Relaxed crystal structures

Ca2TiSnSi2O10 (P-1), relaxed in r2SCAN+rVV10:
{"group": "P-1", "cell": {"a": 5.432, "b": 5.527, "c": 7.101, "alpha": 104.54, "beta": 102.95, "gamma": 106.3}, "sites": [["Ca", "2i", 0.3361, 0.6672, 0.2206], ["Ti", "1a", 0, 0, 0], ["Sn", "1b", 0, 0, 0.5], ["Si", "2i", 0.3199, 0.6834, 0.75], ["O", "2i", 0.0805, 0.9228, 0.2397], ["O", "2i", 0.0949, 0.682, 0.8709], ["O", "2i", 0.2701, 0.3872, 0.598], ["O", "2i", 0.3229, 0.8883, 0.6195], ["O", "2i", 0.3891, 0.2406, 0.0751]]}

La2SnSe5 (Pbam), relaxed in HSEsol:
{"group": "Pbam", "cell": {"a": 8.165, "b": 11.677, "c": 4.164}, "sites": [["La", "4g", 0.076, 0.3304, 0], ["Sn", "2b", 0, 0, 0.5], ["Se", "2d", 0, 0.5, 0.5], ["Se", "4g", 0.1929, 0.0682, 0], ["Se", "4h", 0.1438, 0.795, 0.5]]}
